Relaxed point defects in In2WO6 (P212121)

Each is one defect in a periodic cell, named by the atoms that it adds and removes. Nearby atoms may have rearranged, and its site needn't be the most stable one. Unless it was free, the lattice is the bulk crystal's, which may come from another functional.

One interstitial B atom (BIn32O96W16, charge +3), loosely relaxed in r2SCAN:
145
Lattice="9.6609 0 0 4.8304 -8.9219 0 0 0 -20.5362" pbc="T T T"
O 6.188 -4.726 -20.273
O 11.008 -4.636 -20.249
O 10.689 -7.528 -20.104
O 5.979 -1.395 -20.114
O 5.855 -7.632 -20.007
O 1.073 -1.333 -19.951
W 4.925 -0.09 -19.385
W 9.494 -0.024 -19.365
In 4.853 -3.426 -19.304
In 9.688 -3.262 -19.348
In 7.367 -6.405 -19.23
In 12.057 -6.267 -19.16
O 3.915 -1.589 -18.692
O 8.58 -1.485 -18.585
O 13.426 -7.641 -18.268
O 8.453 -4.668 -18.251
O 8.465 -7.886 -18.233
O 3.549 -4.701 -18.155
O 10.753 -8.739 -17.748
O 6.232 -3.137 -17.618
O 11.043 -3.011 -17.606
O 6.271 -5.849 -17.5
O 10.965 -5.795 -17.386
O 0.826 -0.086 -17.277
In 2.662 -1.162 -17.143
In 7.167 -1.305 -17.02
W 7.369 -4.421 -16.728
W 11.996 -4.317 -16.682
In 9.644 -7.256 -16.477
In 4.779 -6.84 -16.497
O 8.36 -2.958 -16.06
O 3.477 -2.889 -16.085
B 9.896 -0.49 -16.073
O 8.611 -0.047 -15.785
O 8.327 -8.835 -15.653
O 8.35 -5.703 -15.689
O 3.458 -5.576 -15.628
O 6.128 -4.398 -15.208
O 1.057 -1.212 -15.224
O 10.954 -4.352 -15.1
O 6.177 -1.243 -15.114
O 11.092 -7.509 -14.886
O 6.122 -7.439 -14.827
In 4.8 -2.846 -14.425
In 9.607 -2.865 -14.304
W 7.283 -8.726 -14.059
W 7.114 -0.016 -13.978
In 12.031 -5.759 -13.789
In 7.138 -5.624 -13.796
O 3.354 -1.41 -13.534
O 8.272 -1.401 -13.386
O 13.095 -7.607 -13.251
O 8.305 -7.506 -13.201
O 3.714 -4.301 -13.092
O 8.555 -4.306 -13.059
O 5.874 -3.227 -12.571
O 1.277 -0.185 -12.622
O 6.014 -0.169 -12.561
O 10.722 -3.241 -12.498
O 5.809 -5.981 -12.233
O 10.65 -6.006 -12.219
In 2.4 -1.877 -11.657
In 7.219 -2.002 -11.574
In 4.807 -7.791 -11.507
W 4.764 -4.528 -11.504
W 9.676 -4.533 -11.467
In 9.633 -7.725 -11.326
O 3.722 -5.883 -10.766
O 8.557 -5.872 -10.745
O 3.754 -3.131 -10.683
O 8.617 -3.175 -10.627
O 3.479 -0.224 -10.588
O 8.306 -0.242 -10.594
O 10.816 -4.291 -9.999
O 5.961 -4.236 -10.047
O 1.307 -1.321 -9.912
O 6.131 -1.303 -9.908
O 6.128 -7.512 -9.77
O 10.995 -7.493 -9.701
W 7.19 -8.883 -9.02
W 12.083 -8.905 -9.009
In 7.218 -5.603 -8.988
In 12.089 -5.634 -8.942
In 4.827 -2.575 -8.897
In 9.693 -2.595 -8.873
O 13.137 -7.468 -8.364
O 8.267 -7.449 -8.382
O 3.451 -1.252 -8.055
O 3.754 -4.272 -7.991
O 8.58 -4.284 -7.982
O 8.302 -1.272 -8.044
O 1.305 -0.185 -7.449
O 6.162 -0.2 -7.446
O 10.736 -5.851 -7.276
O 5.9 -5.843 -7.294
O 5.934 -3.093 -7.14
O 10.771 -3.105 -7.129
In 9.646 -7.662 -6.789
In 4.818 -7.643 -6.74
W 4.826 -4.499 -6.403
W 9.64 -4.519 -6.397
In 2.423 -1.699 -6.154
In 7.258 -1.693 -6.127
O 3.743 -5.971 -5.814
O 8.565 -5.983 -5.823
O 3.743 -3.24 -5.451
O 3.749 -0.11 -5.46
O 8.586 -3.24 -5.443
O 8.595 -0.104 -5.424
O 5.945 -7.692 -4.814
O 10.754 -7.7 -4.842
O 5.927 -4.558 -4.839
O 10.757 -4.575 -4.832
O 5.941 -1.504 -4.452
O 1.141 -1.49 -4.444
In 12.085 -6.163 -4.14
In 7.262 -6.126 -4.143
W 0.051 -0.029 -3.874
W 4.836 -0.035 -3.903
In 4.844 -3.179 -3.538
In 9.73 -3.191 -3.53
O 8.566 -7.552 -3.158
O 13.414 -7.56 -3.12
O 3.784 -1.362 -2.967
O 8.634 -1.396 -3.003
O 3.536 -4.646 -2.827
O 8.373 -4.633 -2.828
O 10.764 -8.7 -2.306
O 5.908 -8.721 -2.232
O 6.253 -5.734 -2.238
O 11.057 -5.702 -2.238
O 6.217 -3.015 -1.943
O 11.075 -2.962 -1.902
In 4.87 -6.998 -1.383
In 9.681 -7.031 -1.422
In 7.225 -1.188 -1.436
W 2.466 -4.409 -1.264
W 7.304 -4.413 -1.265
In 2.431 -1.145 -1.262
O 3.559 -3.058 -0.52
O 8.349 -3.021 -0.526
O 3.527 -5.791 -0.366
O 8.403 -5.764 -0.391
O 13.282 -8.756 -0.286
O 8.549 -8.696 -0.275

One interstitial B atom (BIn32O96W16, charge +1), loosely relaxed in r2SCAN:
145
Lattice="9.6609 0 0 4.8304 -8.9219 0 0 0 -20.5362" pbc="T T T"
O 11.105 -4.848 -20.325
O 6.145 -4.65 -20.263
O 5.913 -7.621 -20.164
O 10.735 -7.578 -20.173
O 1.11 -1.451 -20.051
O 5.907 -1.381 -20.049
In 9.563 -3.589 -19.743
W 9.658 -8.91 -19.354
In 7.251 -6.341 -19.26
In 4.839 -3.254 -19.331
W 0.12 -0.102 -19.294
In 12.149 -6.364 -19.159
O 3.834 -1.473 -18.613
O 8.556 -7.661 -18.315
O 13.488 -7.633 -18.263
O 8.354 -4.765 -18.2
O 3.425 -4.472 -18.236
O 8.906 -1.634 -18.169
O 5.989 -8.769 -17.693
O 10.717 -8.65 -17.729
O 6.252 -3.055 -17.588
O 6.042 -5.823 -17.415
O 11.012 -5.754 -17.39
O 10.828 -2.89 -17.33
B 9.522 -2.531 -17.239
In 2.59 -1.198 -16.968
In 7.109 -1.2 -16.995
W 7.166 -4.531 -16.769
W 2.526 -4.482 -16.568
In 4.824 -7.386 -16.4
In 9.642 -7.172 -16.431
O 8.653 -2.909 -16.223
O 3.525 -2.933 -16.052
O 13.123 -8.866 -15.691
O 3.569 -5.691 -15.698
O 8.316 -5.658 -15.702
O 8.371 -8.755 -15.649
O 6.271 -4.241 -15.089
O 1.341 -1.191 -15.065
O 6.128 -1.219 -15.082
O 11.035 -4.347 -15.049
O 6.144 -7.39 -14.742
O 11.002 -7.371 -14.746
In 4.843 -2.755 -14.342
In 9.726 -2.744 -14.284
W 7.22 -8.839 -14.086
W 12.024 -8.84 -14.098
In 7.235 -5.68 -13.782
In 12.038 -5.703 -13.676
O 8.325 -1.359 -13.407
O 3.507 -1.341 -13.386
O 8.288 -7.507 -13.205
O 13.137 -7.537 -13.238
O 3.783 -4.286 -13.111
O 8.611 -4.258 -13.082
O 6.115 -0.17 -12.564
O 5.899 -3.196 -12.477
O 10.759 -3.22 -12.456
O 1.303 -0.165 -12.54
O 5.862 -5.947 -12.195
O 10.66 -5.968 -12.144
In 2.437 -1.871 -11.615
In 7.259 -1.865 -11.632
In 4.813 -7.755 -11.501
In 9.62 -7.764 -11.487
W 4.843 -4.507 -11.486
W 9.629 -4.503 -11.463
O 3.725 -5.87 -10.791
O 8.541 -5.861 -10.753
O 3.752 -3.156 -10.647
O 8.573 -3.138 -10.636
O 8.338 -0.206 -10.556
O 3.514 -0.22 -10.537
O 5.955 -4.261 -9.978
O 10.772 -4.248 -9.97
O 1.324 -1.32 -9.874
O 6.16 -1.325 -9.887
O 6.138 -7.506 -9.754
O 10.96 -7.512 -9.751
W 7.2 -8.873 -9.014
W 12.039 -8.879 -9.021
In 7.251 -5.606 -8.976
In 12.063 -5.618 -9.007
In 4.814 -2.565 -8.896
In 9.655 -2.574 -8.877
O 8.266 -7.432 -8.357
O 13.096 -7.432 -8.366
O 3.728 -4.277 -8
O 8.559 -4.257 -7.972
O 3.467 -1.237 -8.025
O 8.3 -1.236 -8.027
O 1.315 -0.175 -7.433
O 6.146 -0.183 -7.444
O 5.881 -5.86 -7.307
O 10.718 -5.836 -7.302
O 5.912 -3.099 -7.147
O 10.753 -3.088 -7.128
In 4.777 -7.671 -6.764
In 9.63 -7.655 -6.772
W 4.81 -4.529 -6.439
W 9.652 -4.504 -6.395
In 2.418 -1.687 -6.15
In 7.244 -1.709 -6.149
O 3.721 -5.989 -5.827
O 8.555 -5.979 -5.835
O 3.709 -3.255 -5.482
O 8.569 -3.245 -5.439
O 3.718 -0.088 -5.441
O 8.562 -0.121 -5.449
O 10.739 -7.701 -4.851
O 5.906 -4.57 -4.874
O 5.899 -7.716 -4.831
O 10.744 -4.574 -4.836
O 1.1 -1.544 -4.458
O 5.91 -1.495 -4.49
In 7.233 -6.162 -4.186
In 12.078 -6.191 -4.159
W 9.672 -0.088 -3.895
W 4.829 -0.029 -3.883
In 4.794 -3.174 -3.614
In 9.677 -3.227 -3.484
O 13.373 -7.618 -3.126
O 8.552 -7.543 -3.143
O 3.744 -1.371 -3.006
O 8.571 -1.401 -3.015
O 3.553 -4.703 -2.892
O 8.282 -4.656 -2.887
O 5.905 -8.791 -2.283
O 10.726 -8.715 -2.297
O 6.177 -5.788 -2.286
O 11.059 -5.747 -2.295
O 6.075 -2.989 -1.973
O 11.031 -3.048 -1.873
In 4.844 -7.129 -1.402
In 9.643 -6.969 -1.401
W 7.137 -4.413 -1.357
W 2.537 -4.483 -1.305
In 2.425 -1.206 -1.302
In 7.193 -1.152 -1.338
O 8.235 -2.982 -0.732
O 3.538 -3.073 -0.549
O 3.598 -5.845 -0.402
O 8.404 -5.626 -0.371
O 8.507 -8.684 -0.296
O 13.304 -8.912 -0.072

One interstitial B atom (BIn32O96W16, charge -1), loosely relaxed in r2SCAN:
145
Lattice="9.6609 0 0 4.8304 -8.9219 0 0 0 -20.5362" pbc="T T T"
O 11.047 -4.875 -20.401
O 5.911 -7.591 -20.21
O 10.79 -7.603 -20.195
O 6.176 -4.64 -20.226
O 1.131 -1.414 -20.03
O 5.966 -1.393 -20.023
In 9.517 -3.656 -19.652
In 4.846 -3.264 -19.326
W 0.138 -0.069 -19.308
W 4.872 -0.004 -19.34
In 7.213 -6.397 -19.195
In 12.143 -6.347 -19.169
O 3.86 -1.476 -18.597
O 13.46 -7.674 -18.285
O 8.629 -7.644 -18.316
O 3.419 -4.483 -18.257
O 8.336 -4.905 -18.114
O 8.992 -1.484 -18.064
O 10.749 -8.659 -17.714
O 6.102 -8.605 -17.735
O 6.294 -3.055 -17.607
O 5.987 -5.796 -17.397
O 11.016 -5.746 -17.407
O 10.887 -2.874 -17.305
B 9.539 -2.545 -17.32
In 2.577 -1.153 -16.978
In 7.131 -1.209 -16.981
W 7.162 -4.537 -16.734
W 2.521 -4.435 -16.579
In 4.819 -7.374 -16.402
In 9.651 -7.144 -16.431
O 8.655 -2.949 -16.28
O 3.555 -2.919 -16.052
O 13.132 -8.854 -15.678
O 3.55 -5.677 -15.702
O 8.379 -8.744 -15.64
O 8.292 -5.685 -15.647
O 11.015 -4.352 -15.062
O 6.259 -4.243 -15.054
O 1.334 -1.177 -15.095
O 6.135 -1.224 -15.085
O 6.129 -7.383 -14.721
O 10.993 -7.374 -14.743
In 4.845 -2.743 -14.327
In 9.729 -2.741 -14.305
W 7.219 -8.833 -14.09
W 12.032 -8.841 -14.094
In 7.218 -5.686 -13.751
In 12.031 -5.704 -13.705
O 8.329 -1.375 -13.409
O 3.503 -1.346 -13.377
O 8.278 -7.512 -13.184
O 13.129 -7.532 -13.227
O 3.777 -4.293 -13.107
O 8.595 -4.25 -13.076
O 6.116 -0.187 -12.561
O 5.887 -3.195 -12.469
O 10.768 -3.231 -12.487
O 1.287 -0.182 -12.55
O 5.859 -5.952 -12.165
O 10.663 -5.976 -12.154
In 2.41 -1.872 -11.62
In 7.258 -1.877 -11.632
In 4.814 -7.763 -11.507
In 9.626 -7.774 -11.488
W 4.81 -4.508 -11.483
W 9.627 -4.516 -11.475
O 3.708 -5.87 -10.78
O 8.538 -5.864 -10.752
O 3.732 -3.146 -10.642
O 8.578 -3.122 -10.635
O 8.327 -0.199 -10.557
O 3.507 -0.225 -10.529
O 5.93 -4.25 -9.969
O 10.763 -4.246 -9.972
O 1.305 -1.313 -9.888
O 6.148 -1.322 -9.896
O 6.129 -7.504 -9.755
O 10.95 -7.509 -9.743
W 7.198 -8.869 -9.018
W 12.034 -8.879 -9.023
In 7.23 -5.604 -8.991
In 12.046 -5.619 -9.002
In 4.812 -2.564 -8.898
In 9.651 -2.572 -8.886
O 8.254 -7.425 -8.352
O 13.089 -7.427 -8.36
O 3.717 -4.276 -7.993
O 8.543 -4.26 -7.973
O 3.46 -1.25 -8.024
O 8.29 -1.246 -8.028
O 1.309 -0.187 -7.437
O 6.138 -0.186 -7.444
O 5.872 -5.856 -7.305
O 10.701 -5.843 -7.3
O 5.906 -3.095 -7.143
O 10.741 -3.094 -7.135
In 4.781 -7.67 -6.77
In 9.616 -7.664 -6.77
W 4.798 -4.522 -6.433
W 9.626 -4.507 -6.402
In 2.415 -1.69 -6.156
In 7.239 -1.696 -6.147
O 3.712 -5.987 -5.83
O 8.542 -5.982 -5.827
O 3.709 -3.253 -5.468
O 8.565 -0.117 -5.464
O 8.552 -3.247 -5.439
O 3.714 -0.093 -5.443
O 10.731 -7.709 -4.862
O 5.9 -4.576 -4.868
O 5.9 -7.717 -4.847
O 10.733 -4.573 -4.847
O 1.085 -1.554 -4.486
O 5.916 -1.511 -4.483
In 7.224 -6.175 -4.168
In 12.063 -6.188 -4.169
W 9.679 -0.094 -3.897
W 4.831 -0.037 -3.871
In 4.814 -3.182 -3.592
In 9.662 -3.239 -3.488
O 13.364 -7.62 -3.155
O 8.552 -7.557 -3.129
O 3.744 -1.381 -3.009
O 8.566 -1.407 -3.037
O 3.553 -4.706 -2.893
O 8.29 -4.693 -2.887
O 5.916 -8.794 -2.312
O 10.739 -8.726 -2.307
O 6.16 -5.785 -2.282
O 11.057 -5.751 -2.317
O 6.084 -2.997 -1.944
O 11.071 -3.015 -1.935
In 4.789 -7.124 -1.415
In 9.665 -6.976 -1.385
W 2.524 -4.461 -1.313
W 7.152 -4.438 -1.332
In 2.436 -1.189 -1.292
In 7.226 -1.157 -1.322
O 8.289 -3.027 -0.776
O 3.516 -3.049 -0.527
O 3.62 -5.777 -0.381
O 8.352 -5.704 -0.359
O 8.545 -8.709 -0.287
O 13.39 -8.826 -0.21

One interstitial B atom (BIn32O96W16, atomic moments summing to 1 μB), loosely relaxed in r2SCAN:
145
Lattice="9.6609 0 0 4.8304 -8.9219 0 0 0 -20.5362" pbc="T T T"
O 6.121 -4.657 -20.262
O 11.055 -4.734 -20.26
O 5.923 -7.61 -20.165
O 10.724 -7.556 -20.178
O 1.009 -1.533 -20.044
O 5.922 -1.352 -20.04
In 9.537 -3.503 -19.695
W 9.651 -8.908 -19.346
In 4.839 -3.251 -19.314
W 0.126 -0.078 -19.315
In 12.127 -6.369 -19.164
In 7.271 -6.32 -19.245
O 3.8 -1.463 -18.631
O 13.429 -7.776 -18.292
O 8.582 -7.627 -18.31
O 8.41 -4.618 -18.282
O 3.422 -4.51 -18.261
O 8.883 -1.725 -18.165
O 6.012 -8.749 -17.667
O 10.707 -8.669 -17.725
O 6.229 -3.047 -17.611
O 6.058 -5.817 -17.446
O 11.032 -5.807 -17.386
O 10.781 -2.966 -17.422
B 9.501 -2.549 -17.208
In 2.549 -1.228 -16.975
In 7.101 -1.22 -17.002
W 7.176 -4.528 -16.765
W 2.537 -4.524 -16.57
In 4.844 -7.43 -16.409
In 9.65 -7.205 -16.413
O 8.663 -2.911 -16.165
O 3.51 -2.956 -16.084
O 13.118 -8.887 -15.697
O 8.376 -8.796 -15.654
O 3.596 -5.731 -15.72
O 8.333 -5.682 -15.73
O 11.046 -4.366 -15.068
O 6.283 -4.242 -15.097
O 1.343 -1.22 -15.082
O 6.126 -1.23 -15.087
O 6.159 -7.401 -14.747
O 11.01 -7.375 -14.736
In 4.849 -2.761 -14.358
In 9.739 -2.75 -14.257
W 7.235 -8.857 -14.09
W 12.031 -8.853 -14.094
In 7.242 -5.692 -13.798
In 12.045 -5.712 -13.673
O 3.514 -1.368 -13.384
O 8.329 -1.374 -13.394
O 8.298 -7.527 -13.214
O 13.144 -7.547 -13.242
O 3.798 -4.297 -13.126
O 8.619 -4.278 -13.074
O 1.304 -0.187 -12.552
O 6.117 -0.187 -12.565
O 5.91 -3.209 -12.489
O 10.781 -3.245 -12.464
O 5.876 -5.956 -12.191
O 10.666 -5.991 -12.139
In 2.432 -1.884 -11.614
In 7.263 -1.885 -11.626
In 4.823 -7.766 -11.513
In 9.623 -7.781 -11.483
W 4.846 -4.515 -11.497
W 9.631 -4.534 -11.46
O 3.726 -5.882 -10.801
O 8.541 -5.887 -10.74
O 3.754 -3.163 -10.648
O 8.57 -3.145 -10.624
O 8.337 -0.205 -10.555
O 3.513 -0.231 -10.53
O 5.947 -4.259 -9.974
O 10.772 -4.259 -9.965
O 1.321 -1.323 -9.88
O 6.159 -1.327 -9.888
O 6.135 -7.51 -9.754
O 10.962 -7.516 -9.741
W 7.201 -8.872 -9.012
W 12.047 -8.881 -9.025
In 7.243 -5.608 -8.982
In 12.069 -5.622 -9.011
In 4.817 -2.571 -8.897
In 9.659 -2.58 -8.885
O 8.264 -7.433 -8.352
O 13.102 -7.429 -8.361
O 3.726 -4.279 -7.989
O 8.55 -4.258 -7.961
O 3.467 -1.251 -8.019
O 8.304 -1.245 -8.03
O 1.316 -0.179 -7.435
O 6.153 -0.185 -7.44
O 5.883 -5.853 -7.294
O 10.718 -5.837 -7.297
O 5.913 -3.096 -7.134
O 10.751 -3.093 -7.127
In 4.781 -7.668 -6.759
In 9.632 -7.658 -6.774
W 4.806 -4.522 -6.431
W 9.643 -4.507 -6.401
In 2.42 -1.686 -6.15
In 7.256 -1.697 -6.15
O 3.716 -5.977 -5.819
O 8.556 -5.981 -5.825
O 3.714 -3.248 -5.47
O 8.572 -0.117 -5.457
O 8.563 -3.247 -5.434
O 3.726 -0.084 -5.437
O 5.912 -7.71 -4.849
O 10.742 -7.687 -4.848
O 5.896 -4.572 -4.844
O 10.738 -4.569 -4.827
O 1.094 -1.536 -4.481
O 5.923 -1.485 -4.487
In 7.225 -6.165 -4.175
In 12.067 -6.161 -4.149
W 9.684 -0.074 -3.888
W 4.842 -0.017 -3.877
In 4.816 -3.148 -3.605
In 9.668 -3.215 -3.497
O 13.387 -7.574 -3.173
O 8.55 -7.533 -3.14
O 3.753 -1.363 -3.008
O 8.576 -1.382 -3.019
O 3.538 -4.639 -2.857
O 8.263 -4.64 -2.88
O 5.934 -8.777 -2.317
O 10.733 -8.709 -2.299
O 11.053 -5.717 -2.264
O 6.157 -5.798 -2.23
O 6.115 -2.968 -1.954
O 11.033 -3.008 -1.897
In 4.762 -7.146 -1.371
In 9.639 -6.969 -1.396
W 2.515 -4.435 -1.282
W 7.113 -4.425 -1.349
In 2.427 -1.179 -1.301
In 7.238 -1.111 -1.297
O 8.225 -2.958 -0.646
O 3.528 -3.015 -0.544
O 3.56 -5.758 -0.365
O 8.395 -5.616 -0.384
O 8.498 -8.671 -0.299
O 13.37 -8.738 -0.276

One interstitial B atom (BIn32O96W16, charge +2, atomic moments summing to 1 μB), loosely relaxed in r2SCAN:
145
Lattice="9.6609 0 0 4.8304 -8.9219 0 0 0 -20.5362" pbc="T T T"
O 11.062 -4.751 -20.254
O 5.902 -7.593 -20.173
O 10.717 -7.575 -20.175
O 6.133 -4.664 -20.247
O 1.043 -1.517 -20.052
O 5.919 -1.376 -20.024
In 9.598 -3.461 -19.715
In 7.292 -6.35 -19.271
In 4.826 -3.261 -19.315
W 0.129 -0.072 -19.319
W 4.823 -0.002 -19.349
In 12.127 -6.398 -19.156
O 3.815 -1.473 -18.611
O 13.423 -7.797 -18.261
O 8.599 -7.63 -18.307
O 8.378 -4.577 -18.27
O 3.443 -4.529 -18.238
O 8.89 -1.751 -18.182
O 6.026 -8.743 -17.659
O 10.715 -8.682 -17.729
O 6.239 -3.067 -17.561
O 6.117 -5.846 -17.439
O 11.04 -5.819 -17.378
O 10.787 -2.991 -17.427
B 9.498 -2.561 -17.217
In 2.544 -1.236 -16.967
In 7.124 -1.207 -17.003
W 7.194 -4.54 -16.778
W 2.552 -4.544 -16.56
In 4.859 -7.461 -16.394
In 9.67 -7.231 -16.408
O 8.651 -2.898 -16.157
O 3.514 -2.964 -16.075
O 8.336 -5.662 -15.759
O 13.127 -8.896 -15.682
O 8.371 -8.789 -15.651
O 3.618 -5.741 -15.719
O 11.055 -4.366 -15.073
O 6.309 -4.209 -15.144
O 1.341 -1.202 -15.079
O 6.119 -1.212 -15.087
O 6.171 -7.374 -14.737
O 11.017 -7.375 -14.733
In 4.837 -2.747 -14.352
In 9.741 -2.746 -14.259
W 7.239 -8.853 -14.084
W 12.036 -8.868 -14.087
In 7.236 -5.69 -13.781
In 12.043 -5.725 -13.662
O 3.504 -1.353 -13.38
O 8.32 -1.372 -13.39
O 13.138 -7.554 -13.233
O 8.297 -7.522 -13.209
O 3.798 -4.305 -13.143
O 8.617 -4.286 -13.098
O 1.294 -0.182 -12.56
O 6.108 -0.189 -12.565
O 10.775 -3.25 -12.464
O 5.907 -3.215 -12.504
O 5.868 -5.957 -12.196
O 10.659 -5.986 -12.137
In 2.419 -1.877 -11.606
In 7.239 -1.878 -11.618
In 4.819 -7.764 -11.501
In 9.631 -7.781 -11.477
W 4.839 -4.51 -11.496
W 9.624 -4.522 -11.457
O 3.719 -5.864 -10.805
O 8.534 -5.864 -10.753
O 3.763 -3.154 -10.666
O 8.585 -3.137 -10.654
O 8.328 -0.204 -10.56
O 3.501 -0.221 -10.544
O 5.955 -4.26 -9.991
O 10.771 -4.254 -9.973
O 1.311 -1.315 -9.881
O 6.146 -1.319 -9.886
O 6.129 -7.503 -9.751
O 10.953 -7.51 -9.74
W 7.197 -8.871 -9.014
W 12.042 -8.879 -9.02
In 7.23 -5.61 -8.97
In 12.06 -5.622 -9.002
In 4.815 -2.568 -8.892
In 9.656 -2.574 -8.88
O 8.258 -7.431 -8.361
O 13.097 -7.431 -8.368
O 3.73 -4.278 -7.999
O 8.553 -4.261 -7.978
O 3.458 -1.243 -8.033
O 8.291 -1.245 -8.04
O 1.309 -0.177 -7.44
O 6.147 -0.179 -7.44
O 5.881 -5.847 -7.289
O 10.715 -5.834 -7.296
O 5.91 -3.096 -7.134
O 10.744 -3.09 -7.126
In 4.782 -7.66 -6.765
In 9.628 -7.65 -6.78
W 4.797 -4.515 -6.427
W 9.635 -4.503 -6.402
In 2.41 -1.679 -6.151
In 7.247 -1.697 -6.15
O 3.712 -5.974 -5.829
O 8.55 -5.977 -5.834
O 3.711 -3.243 -5.471
O 8.573 -0.12 -5.465
O 8.555 -3.249 -5.441
O 3.722 -0.083 -5.443
O 5.903 -7.703 -4.841
O 10.736 -7.687 -4.844
O 5.888 -4.573 -4.836
O 10.729 -4.574 -4.826
O 1.093 -1.533 -4.474
O 5.917 -1.481 -4.483
In 7.224 -6.155 -4.181
In 12.068 -6.155 -4.158
W 9.677 -0.071 -3.899
W 4.838 -0.016 -3.893
In 4.812 -3.148 -3.597
In 9.668 -3.208 -3.505
O 13.369 -7.582 -3.174
O 8.544 -7.53 -3.149
O 3.749 -1.367 -3.006
O 8.574 -1.387 -3.018
O 3.548 -4.653 -2.851
O 8.27 -4.636 -2.856
O 5.92 -8.77 -2.315
O 10.719 -8.71 -2.296
O 11.062 -5.722 -2.252
O 6.168 -5.777 -2.211
O 6.142 -2.966 -1.952
O 11.03 -3.026 -1.889
In 4.758 -7.138 -1.394
In 9.635 -6.984 -1.409
W 2.515 -4.451 -1.282
W 7.126 -4.416 -1.334
In 2.42 -1.179 -1.325
In 7.246 -1.094 -1.306
O 8.23 -2.963 -0.619
O 3.528 -3.031 -0.545
O 3.554 -5.768 -0.361
O 8.408 -5.621 -0.38
O 8.49 -8.683 -0.284
O 13.371 -8.728 -0.276
